Relaxed structures: amorphous Hf54Si23Zr23 oxide

A learned potential made each cell by melting and quenching, and DFT then relaxed it at 0 K.

A cell of the glass, with its volume free (Hf18O68Si8Zr8), relaxed in r2SCAN+rVV10:
102
Lattice="10.8846 0 0 0 10.8846 0 0 0 10.8846" pbc="T T T"
O 6.338 3.377 0.103
O 9.726 9.113 0.079
Hf 9.413 2.818 0.227
Hf 4.102 5.417 0.279
O 10.498 6.497 0.46
Zr 0.961 9.067 0.457
Si 7.048 4.789 0.566
O 2.617 10.276 0.857
O 5.117 1.06 1.013
O 8.508 1.061 0.966
O 3.623 3.521 1.062
Hf 1.548 3.554 1.103
O 8.538 4.548 1.134
Hf 4.125 8.719 1.134
O 2.261 7.908 1.477
O 5.919 4.999 1.732
O 8.47 7.191 1.932
Zr 5.276 2.803 2.026
O 10.472 3.17 2.049
O 3.665 6.065 2.138
O 5.682 7.796 2.192
O 1.716 1.847 2.272
O 1.149 5.115 2.313
O 0.553 9.986 2.26
Hf 10.038 5.668 2.39
Si 8.121 0.79 2.529
O 4.331 9.988 2.691
O 7.283 10.262 2.681
Hf 2.533 0.087 2.81
O 6.896 1.787 2.991
O 0.076 7.32 3.221
Hf 2.118 6.758 3.326
Hf 7.361 8.232 3.339
O 9.468 0.938 3.4
O 4.183 1.641 3.353
Hf 5.27 6.076 3.489
Hf 0.186 2.118 3.718
O 4.948 4.096 3.862
Hf 5.625 0.11 3.963
O 9.206 4.962 4.023
Hf 0.113 9.19 4.043
O 6.915 6.632 4.349
O 2.066 8.689 4.304
O 0.979 0.294 4.437
O 9.005 8.897 4.414
O 3.892 7 4.629
O 1.51 5.539 4.821
O 5.815 9.162 4.764
O 2.134 2.489 4.888
O 3.64 10.78 5.013
Zr 4.074 2.868 5.149
O 10.472 3.102 5.327
O 7.757 0.207 5.41
O 7.904 3.037 5.37
Si 9.163 4.06 5.356
O 5.712 1.616 5.491
Hf 3.93 8.832 5.751
Si 7.291 1.67 5.971
Zr 2.039 0.776 6.182
O 10.806 9.392 6.251
Hf 8.766 9.535 6.368
O 3.87 4.735 6.559
Hf 2.031 5.701 6.612
O 9.136 5.023 6.677
O 3.47 2.061 7.025
O 2.659 7.524 7.045
O 8.515 7.659 7.003
O 2.521 9.953 7.106
O 0.198 6.707 7.344
O 6.128 3.862 7.428
Si 9.42 6.406 7.435
O 5.09 9.09 7.416
O 7.508 1.547 7.543
Si 5.024 4.977 7.729
Hf 1.161 8.711 7.823
O 1.128 1.492 7.925
O 5.532 6.46 7.907
O 1.608 4.494 8.217
O 9.184 10.245 8.174
Zr 2.903 2.862 8.732
Zr 6.645 2.623 8.934
Zr 5.631 8.15 8.999
O 9.389 6.239 9.073
O 4.311 4.456 9.159
Si 0.828 0.942 9.427
O 4.592 1.66 9.394
O 1.071 10.212 9.44
O 8.39 3.285 9.527
O 1.217 7.7 9.605
Hf 0.554 5.746 9.652
O 7.454 8.697 9.822
O 6.777 0.595 9.867
Zr 8.602 10.523 9.991
O 10.24 1.152 10.061
O 1.869 1.933 10.255
O 4.858 9.805 10.348
Si 5.218 0.52 10.405
O 0.103 3.896 10.519
O 6.973 6.069 10.489
O 4.382 7.299 10.453
O 2.208 5.224 10.732
Hf 8.672 7.304 10.798

A cell of the glass, with its volume free (Hf18O66Si7Zr8), relaxed in r2SCAN+rVV10:
99
Lattice="10.7447 0 0 0 10.7447 0 0 0 10.7447" pbc="T T T"
Hf 7.578 1.008 0.102
Hf 3.952 9.012 0.067
O 3.9 0.152 0.202
O 5.261 4.1 0.221
O 7.717 3.045 0.453
O 6.61 10.029 0.465
O 4.342 6.51 0.772
O 7.163 6.321 0.939
O 10.322 8.824 0.881
O 10.047 5.547 1.081
Hf 8.883 7.167 1.259
O 2.51 8.555 1.378
O 3.092 2.449 1.542
O 1.526 4.812 1.814
Hf 5.814 5.255 1.839
O 5.087 8.59 1.887
Si 6.519 9.365 1.924
Hf 2.65 6.494 1.966
O 7.805 1.241 2.135
Si 7.995 2.893 2.077
O 7.971 8.742 2.264
Hf 0.893 9.281 2.319
O 1.747 0.359 2.481
O 9.477 3.318 2.512
Si 2.367 1.799 2.802
O 6.882 3.815 2.835
O 4.007 5.048 2.849
O 0.82 7.178 2.926
Hf 10.62 4.847 3.036
O 8.973 6.23 3.219
O 6.215 10.02 3.433
O 10.075 10.481 3.442
O 6.279 6.692 3.503
O 1.398 2.901 3.623
O 3.309 7.403 3.796
O 3.625 1.823 3.929
Hf 5.02 8.28 4.118
Si 7.769 6.62 4.22
Zr 8.051 10.551 4.252
Zr 3.339 4.059 4.428
O 1.284 9.249 4.455
O 7.695 1.673 4.696
O 1.657 5.191 4.737
Si 0.226 10.421 4.835
O 9.973 4.132 4.928
O 7.955 8.052 4.937
Hf 1.417 7.244 5.032
O 7.565 5.398 5.279
O 4.17 9.686 5.295
O 1.113 0.909 5.366
Zr 8.16 3.344 5.576
Hf 3.582 0.827 5.718
Hf 0.556 2.85 5.721
O 4.602 4.73 5.767
O 10.405 7.329 5.768
O 9.747 10.147 5.832
O 2.689 2.78 6.128
O 5.335 7.49 6.099
O 7.241 10.085 6.108
O 9.525 2.242 6.609
O 5.189 1.255 6.672
Hf 8.964 8.464 6.714
Zr 6.09 5.613 6.756
O 2.358 7.733 6.782
O 6.962 3.749 7.165
Zr 4.156 8.701 7.244
O 2.775 10.443 7.283
O 8.257 6.716 7.568
Zr 6.646 0.294 7.722
O 0.712 3.21 7.723
Hf 2.698 3.485 8.035
O 2.628 5.477 8.093
O 10.674 8.38 8.129
O 8.333 9.699 8.407
O 0.369 0.311 8.457
O 5.337 9.741 8.478
Hf 1.575 7.244 8.634
Si 1.964 0.049 8.653
Hf 9.981 1.993 8.727
O 4.574 3.434 8.687
O 5.804 5.634 8.734
O 7.902 1.82 8.751
O 10.678 5.861 8.926
Si 9.015 6.156 8.91
O 2.601 1.507 9.068
O 3.783 7.661 9.073
Hf 6.665 3.621 9.313
O 8.367 4.749 9.305
O 2.025 9.426 9.565
Zr 9.885 9.439 9.653
Zr 4.033 5.528 9.765
O 5.857 1.655 9.937
O 8.925 7.434 9.969
O 2.596 3.903 10.132
O 10.61 3.015 10.231
O 9.452 0.558 10.342
Hf 3.953 2.15 10.54
O 1.956 6.467 10.53
Hf 0.702 4.722 10.628

A cell of the glass, with its volume free (Hf18O66Si8Zr7), relaxed in r2SCAN+rVV10:
99
Lattice="10.691 0 0 0 10.691 0 0 0 10.691" pbc="T T T"
O 1.935 6.059 0.109
Si 7.956 8.652 0.057
O 9.346 9.409 0.08
Zr 1.961 3.97 0.195
Hf 5.757 4.375 0.329
O 7.87 4.329 0.381
O 10.362 1.296 0.588
O 10.586 4.14 0.569
O 3.362 8.278 0.605
Hf 1.338 7.832 0.79
O 6.808 9.551 0.792
Zr 9.298 5.722 0.888
O 5.431 2.42 0.961
O 1.272 9.935 1.131
O 7.841 1.683 1.167
O 8.031 7.422 1.165
Hf 4.739 9.728 1.224
O 4.857 6.129 1.264
O 2.517 3.052 1.844
O 10.683 6.83 1.925
Hf 9.442 1.027 2.468
O 6.202 4.287 2.561
O 5.366 8.457 2.702
Si 1.819 9.936 2.66
O 3.387 10.308 2.662
O 5.756 0.202 2.806
Hf 6.218 2.117 2.784
O 8.752 4.974 2.84
O 1.719 8.299 2.901
Hf 7.442 8.552 2.975
O 10.535 2.51 3.148
O 8.836 9.973 3.145
O 3.085 5.231 3.221
Si 3.001 3.609 3.272
Hf 4.619 6.554 3.276
Si 7.267 5.127 3.429
O 6.703 6.614 3.514
O 0.86 0.076 3.624
O 8.061 2.15 3.648
O 4.407 2.834 3.769
Zr 0.346 7.135 4.01
O 9.071 7.643 4.162
Hf 9.486 3.59 4.31
O 0.173 5.176 4.396
O 3.82 8.04 4.521
Zr 4.831 9.91 4.534
O 2.131 3.189 4.595
O 7.464 4.522 4.933
O 6.918 9.203 4.865
O 3.103 0.432 5.178
O 4.901 5.766 5.321
O 5.545 1.048 5.431
O 0.406 8.731 5.364
Zr 8.967 9.189 5.601
Hf 1.212 10.597 5.705
O 9.841 0.353 5.792
Hf 3.686 2.36 5.757
O 1.82 6.66 5.842
O 10.266 3.351 6.132
Zr 1.304 4.622 6.11
Zr 3.888 7.32 6.425
O 7.842 1.955 6.546
Hf 6.371 4.974 6.566
O 4.684 9.255 6.62
Si 6.306 1.635 6.747
O 5.537 3.126 6.678
O 2.959 3.926 6.848
O 1.259 1.591 6.98
O 2.154 9.333 7.135
O 5.958 6.941 7.235
O 9.551 8.261 7.235
Hf 9.604 1.814 7.41
O 8.101 5.272 7.479
Hf 0.817 7.797 7.533
O 0.152 5.714 7.558
O 3.641 1.451 7.711
O 5.993 0.643 8.023
O 2.931 6.887 8.221
O 10.342 0.224 8.32
Si 9.474 5.203 8.322
Hf 4.091 10.183 8.332
Si 2.144 1.595 8.365
O 9.685 3.6 8.697
Si 6.198 7.4 8.779
O 8.322 1.525 9.213
O 4.923 8.356 9.194
O 2.206 0.216 9.259
O 1.654 2.774 9.32
O 7.519 8.177 9.254
O 6.145 3.211 9.361
O 5.859 6.032 9.585
O 9.446 6.137 9.643
O 0.846 8.401 9.57
Hf 6.414 1.435 10.01
Hf 3.82 6.599 10.102
Hf 0.245 10.396 10.053
O 4.764 0.137 10.214
O 3.82 4.503 10.228
Hf 9.149 2.777 10.561

A cell of the glass, with its volume free (Hf18O68Si8Zr8), relaxed in r2SCAN+rVV10:
102
Lattice="11.095 0 0 0 11.095 0 0 0 11.095" pbc="T T T"
Hf 5.39 8.107 0.088
O 7.939 0.635 0.154
O 7.725 8.974 0.155
O 10.562 5.812 0.43
O 2.446 10.355 0.386
O 4.186 3.72 0.486
Hf 6.081 4.788 0.488
Hf 8.653 6.65 0.804
O 5.646 10.244 0.751
Hf 1.546 1.971 0.851
Hf 8.562 2.7 0.919
Si 7.308 10.389 0.869
O 1.895 6.179 0.99
O 8.241 4.654 1.061
O 6.621 6.732 1.079
O 0.467 8.805 1.43
O 3.303 1.228 1.607
Si 1.386 10.116 1.621
O 0.504 0.389 1.744
O 10.744 2.738 1.667
Hf 0.579 4.74 1.724
O 4.206 8.401 1.848
O 2.205 3.514 2.17
O 5.928 3.993 2.272
Zr 4.31 10.585 2.29
Hf 4.325 2.876 2.406
O 9.21 7.585 2.427
O 7.568 10.354 2.467
O 8.545 1.719 2.732
O 2.303 9.913 2.936
O 5.519 1.124 3.019
O 10.405 5.174 3.184
Hf 10.428 1.214 3.421
Hf 10.69 8.262 3.407
O 1.32 7.298 3.514
Hf 3.184 7.94 3.593
Hf 7.266 0.583 3.939
O 10.448 10.201 3.853
O 4.532 9.649 4.111
O 1.033 1.732 4.254
O 4.195 3.439 4.339
O 3.528 0.982 4.745
Si 10.57 4.568 4.66
O 3.978 6.321 4.66
O 9.933 3.092 4.813
O 1.069 4.634 4.944
O 9.223 0.78 5.092
Si 2.112 1.503 5.386
O 6.975 2.193 5.373
Zr 2.946 4.574 5.419
O 9.879 8.045 5.378
O 7.286 10.259 5.433
O 2.826 8.411 5.586
O 9.796 5.479 5.753
Zr 5.072 2.255 5.934
Zr 9.259 9.99 5.932
Zr 3.628 10.233 5.861
O 1.78 0.206 6.338
O 2.58 2.726 6.335
Hf 8.9 2.32 6.503
Si 10.028 6.872 6.519
Zr 4.36 7.105 6.538
O 5.126 0.357 6.606
O 4.695 4.222 6.757
O 6.194 6.505 6.826
O 4.792 8.974 7.049
O 2.708 5.921 7.11
O 0.381 7.045 7.211
O 10.633 10.102 7.366
O 10.732 1.875 7.64
O 8.198 3.795 7.623
O 8.027 0.956 7.688
O 8.907 6.911 7.675
O 8.248 9.39 7.677
Zr 6.361 10.138 7.663
Si 1.301 5.943 7.968
O 0.456 4.588 8.101
Hf 7.365 5.522 8.073
Zr 0.834 0.115 8.218
O 5.489 2.396 8.195
Si 4.743 3.836 8.372
O 2.791 10.71 8.707
O 3.291 3.998 9.008
O 5.824 4.76 9.16
O 6.294 8.414 9.22
O 6.126 0.027 9.33
Hf 11.05 3.045 9.283
Hf 8.278 8.24 9.299
Hf 7.149 1.646 9.385
O 1.71 6.403 9.474
O 1.072 9.161 9.716
O 7.867 6.277 9.874
Si 2.616 9.678 9.94
O 0.933 1.382 9.987
O 9.313 2.665 10.111
O 3.708 8.555 10.103
O 9.852 7.898 10.492
Hf 2.991 5.065 10.715
O 6.801 2.927 10.93
O 1.189 3.767 10.883
O 4.58 6.219 10.901
Hf 0.626 7.456 10.906

A cell of the glass, with its volume free (Hf18O66Si7Zr8), relaxed in r2SCAN+rVV10:
99
Lattice="10.7875 0 0 0 10.7875 0 0 0 10.7875" pbc="T T T"
O 2.413 7.274 0.043
Zr 6.783 8.89 0.02
Hf 8.355 1.772 0.16
O 9.464 3.627 0.194
O 5.679 6.897 0.191
Zr 3.955 0.088 0.327
Zr 0.749 3.103 0.316
Hf 4.788 3.119 0.3
O 6.695 2.75 0.381
O 2.521 4.416 0.749
O 10.497 6.027 0.675
O 10.356 1.384 0.834
Zr 10.169 8.117 1.075
O 5.917 10.635 1.214
O 3.907 1.758 1.379
O 3.315 9.331 1.417
O 7.88 5.351 1.451
Si 2.645 7.882 1.537
O 6.912 8.139 1.944
Hf 6.125 6.162 1.971
O 8.071 1.057 2.126
O 0.671 3.754 2.223
O 5.018 4.379 2.172
O 1.149 7.994 2.24
O 3.514 6.73 2.324
Hf 9.934 5.068 2.471
Si 6.575 0.546 2.561
O 9.455 9.526 2.622
Zr 10.203 0.653 2.664
Hf 2.551 4.896 2.787
O 9.531 7.076 2.932
O 1.303 0.151 2.971
O 5.82 1.761 3.299
O 0.933 5.744 3.667
Hf 7.933 8.487 3.705
O 6.705 10.177 3.719
O 9.987 2.222 3.92
O 2.906 3.182 3.864
O 6.964 6.526 3.854
Hf 5.007 3.352 4.07
O 8.984 4.751 4.165
O 3.759 10.261 4.174
Hf 0.275 7.585 4.304
Si 2.143 10.443 4.279
O 4.014 5.328 4.472
Si 7.653 5.377 4.779
O 1.49 9.029 4.759
O 6.581 4.194 5.033
O 9.348 8.281 5.211
O 1.87 0.846 5.365
Hf 5.226 9.807 5.414
Si 9.846 2.317 5.507
O 6.841 8.554 5.535
Zr 2.335 2.675 5.788
O 9.574 0.801 6.008
O 4.383 2.713 5.964
O 0.307 3.197 6.168
O 7.997 6.018 6.248
O 6.236 0.623 6.253
O 8.596 3.026 6.317
Zr 3.959 6.035 6.293
O 0.423 6.698 6.3
O 4.299 8.063 6.26
O 2.392 4.738 6.808
Hf 8.128 8.103 6.976
O 4.242 10.464 7.115
Hf 7.953 1.117 7.165
O 5.58 5.312 7.213
Hf 7.441 4.342 7.446
Hf 0.413 4.828 7.495
Hf 4.814 1.574 7.616
Si 0.62 7.688 7.63
O 1.792 8.728 7.571
O 2.696 1.869 7.791
O 8.129 9.975 7.763
O 6.578 2.583 7.867
O 9.982 8.359 8.009
Zr 3.663 8.913 8.241
O 9.328 4.957 8.313
O 0.438 0.563 8.452
O 3.689 6.783 8.469
O 6.827 7.647 8.472
O 0.922 6.485 8.689
Si 1.905 0.953 8.921
O 8.803 1.417 9.002
Hf 5.566 6.204 9.121
Hf 9.752 10.204 9.138
O 1.072 4.102 9.274
O 7.081 4.908 9.391
O 2.773 10.418 9.354
O 4.724 1.587 9.647
O 4.308 4.628 9.741
Hf 2.483 5.595 9.833
O 5.049 9.34 9.812
Hf 8.813 5.51 10.326
O 1.971 1.706 10.361
O 8.552 7.551 10.597
O 0.065 9.36 10.551
O 8.227 10.33 10.584

A cell of the glass, with its volume free (Hf18O66Si8Zr7), relaxed in r2SCAN+rVV10:
99
Lattice="10.8747 0 0 0 10.8747 0 0 0 10.8747" pbc="T T T"
O 6.635 1.75 0.134
Hf 0.747 7.859 0.1
O 2.416 3.475 0.414
O 6.65 8.385 0.386
O 5.255 4.297 0.684
O 1.551 6.123 0.837
O 4.475 6.859 0.773
O 8.028 10.608 0.816
O 4.265 9.43 0.927
Hf 2.341 10.57 0.899
O 9.82 5.236 1.008
O 9.615 8.276 0.988
Zr 5.83 0.177 1.127
Hf 3.485 5.128 1.102
O 9.721 1.931 1.488
O 3.869 0.816 1.783
O 1.679 8.796 1.827
O 1.211 0.918 1.887
Hf 0.443 5.224 2.228
Hf 5.236 7.988 2.221
Hf 8.249 8.946 2.338
Si 0.066 1.849 2.559
O 6.291 9.728 2.681
O 7.039 7.312 2.776
O 6.049 1.379 2.903
O 0.669 3.365 2.862
O 2.616 5.06 2.882
Hf 4.048 1.148 3.73
O 0.633 6.724 3.693
O 3.898 8.124 3.681
O 4.377 3.176 3.757
Hf 1.834 8.508 3.78
O 8.63 10.305 3.853
O 6.096 5.288 3.994
O 9.079 7.947 3.967
O 10.718 1.277 4.055
O 2.687 10.372 4.32
Zr 7.125 0.616 4.392
O 9.401 5.416 4.488
Zr 2.4 3.938 4.573
Zr 7.669 6.513 4.608
Si 5.176 4.225 4.746
O 0.352 9.468 4.735
O 2.472 1.943 4.891
Si 10.785 6.01 5.04
O 5.179 10.851 4.999
O 8.256 1.972 5.17
Hf 1.062 0.464 5.386
O 0.899 4.839 5.486
O 3.885 4.849 5.543
Hf 9.292 9.227 5.557
Zr 4.335 9.055 5.663
O 6.002 3.303 5.821
O 2.447 8.067 5.829
O 5.694 7.684 5.92
O 10.85 7.157 6.221
O 7.725 10.546 6.347
O 7.336 5.422 6.392
O 8.167 7.758 6.382
O 10.325 10.741 6.717
Hf 8.986 1.535 6.914
O 10.873 2.405 6.858
Si 6.88 3.979 7.008
Si 1.387 7.589 6.974
O 1.991 0.366 7.26
O 8.182 3.254 7.545
O 5.476 1.324 7.574
Hf 6.629 6.875 7.633
O 4.43 9.758 7.573
O 2.13 6.355 7.727
O 1.032 8.731 8.002
Hf 6.57 10.667 8.066
Zr 3.696 0.756 8.325
O 6.034 4.537 8.3
Si 0.362 2.819 8.381
O 2.004 2.843 8.569
O 4.724 6.992 8.595
O 6.75 8.666 8.707
Hf 0.519 10.496 8.715
O 8.02 0.943 8.758
O 10.739 4.238 8.92
Si 3.181 6.538 8.929
O 9.501 9.684 9.088
O 10.565 1.575 9.275
O 7.875 6.397 9.256
O 4.271 2.574 9.537
O 3.273 5.069 9.642
Si 2.918 3.437 9.776
O 10.281 7.031 9.751
O 5.327 10.583 9.834
O 2.505 0.31 9.86
O 2.737 7.767 9.91
Hf 9.36 5.145 9.969
Zr 8.546 8.309 10.029
Hf 6.112 3.458 10.095
Hf 5.003 8.533 10.074
O 8.19 3.517 10.293
O 0.732 9.801 10.614
Hf 8.66 1.452 10.728
